Relaxed structures: P42/mnm ZnF2(110) on F-43m GaP(110)

3 cells of ZnF2(110) on 3 of GaP(110), with [1-10] along [1-1-2]; the film is strained by +0.5% and +0.2% in the plane and +0.0% along its normal. The learned potential PET-MAD placed the film on the substrate, for up to three pairs of terminations. DFT then relaxed up to 6 Å on each side of the interface, with the rest of the substrate held and the rest of the film rigid, and the same atoms of each slab alone.

The strained slab of P42/mnm ZnF2(110) alone (72 F and 36 Zn atoms), relaxed in r2SCAN+rVV10:
108
Lattice="3.8427 5.4344 0 -7.6854 5.4344 0 0 0 33.6" pbc="T T F"
F 1.748 3.881 7.245
F -0.814 5.692 7.245
F -3.376 7.503 7.246
F -0.743 3.075 8.402
Zn 0.466 4.786 8.372
F -3.305 4.887 8.402
F 1.677 6.497 8.402
Zn -2.095 6.597 8.372
F -5.867 6.698 8.402
F -0.885 8.309 8.402
Zn -4.657 8.409 8.372
F -3.447 10.12 8.402
Zn -0.174 1.163 8.612
Zn -2.736 2.975 8.612
Zn -5.298 4.786 8.612
F 1.746 3.881 9.804
F -0.815 5.692 9.805
F -3.377 7.503 9.804
F -0.175 1.162 10.566
F -2.737 2.974 10.566
F -5.299 4.785 10.566
F -0.297 3.709 11.838
Zn 1.745 3.879 11.796
F -2.858 5.52 11.838
Zn -0.817 5.691 11.797
F 1.225 5.861 11.839
F -5.42 7.332 11.839
Zn -3.378 7.502 11.796
F -1.336 7.673 11.839
F -3.898 9.484 11.839
Zn -1.457 2.068 11.879
Zn -4.019 3.879 11.879
Zn -6.581 5.691 11.879
F -0.176 1.161 13.137
F -2.738 2.973 13.137
F -5.3 4.785 13.137
F 1.745 3.879 13.839
F -0.817 5.691 13.839
F -3.379 7.502 13.839
Zn -0.177 1.16 15.144
Zn -2.738 2.971 15.144
F -0.703 3.139 15.143
Zn -5.3 4.783 15.144
Zn 0.462 4.784 15.144
F -3.265 4.95 15.143
F 1.631 6.427 15.145
Zn -2.1 6.595 15.144
F -5.827 6.761 15.143
F -0.931 8.239 15.145
Zn -4.662 8.407 15.144
F -3.492 10.05 15.145
F 1.745 3.879 16.449
F -0.817 5.69 16.449
F -3.379 7.502 16.449
F -0.177 1.162 17.15
F -2.739 2.974 17.15
F -5.3 4.785 17.15
Zn -1.459 2.067 18.455
F -0.29 3.71 18.456
Zn -4.021 3.878 18.455
Zn 1.745 3.877 18.456
F -2.852 5.521 18.456
Zn -6.583 5.69 18.455
Zn -0.817 5.689 18.456
F 1.218 5.856 18.454
F -5.414 7.333 18.456
Zn -3.379 7.5 18.456
F -1.344 7.667 18.454
F -3.906 9.479 18.454
F -0.176 1.161 19.76
F -2.738 2.973 19.76
F -5.3 4.785 19.76
F 1.745 3.879 20.462
F -0.817 5.691 20.462
F -3.379 7.502 20.462
Zn 0.465 4.784 21.725
Zn -2.097 6.596 21.725
Zn -4.659 8.407 21.725
Zn -0.174 1.161 21.803
Zn -2.736 2.972 21.803
F -0.694 3.14 21.758
Zn -5.298 4.784 21.803
F -3.256 4.951 21.758
F 1.629 6.427 21.758
F -5.818 6.763 21.758
F -0.933 8.238 21.758
F -3.495 10.05 21.758
F 1.747 3.88 23.034
F -0.815 5.691 23.034
F -3.377 7.503 23.034
F -0.174 1.166 23.797
F -2.736 2.977 23.797
F -5.298 4.789 23.797
Zn 1.747 3.879 25
Zn -0.815 5.691 25
Zn -3.377 7.503 25
Zn -1.454 2.068 25.229
F -0.244 3.782 25.203
Zn -4.016 3.879 25.229
F -2.806 5.593 25.203
Zn -6.578 5.691 25.229
F 1.177 5.79 25.207
F -5.367 7.405 25.203
F -1.385 7.601 25.207
F -3.946 9.413 25.207
F -0.171 1.165 26.363
F -2.732 2.977 26.363
F -5.294 4.788 26.363
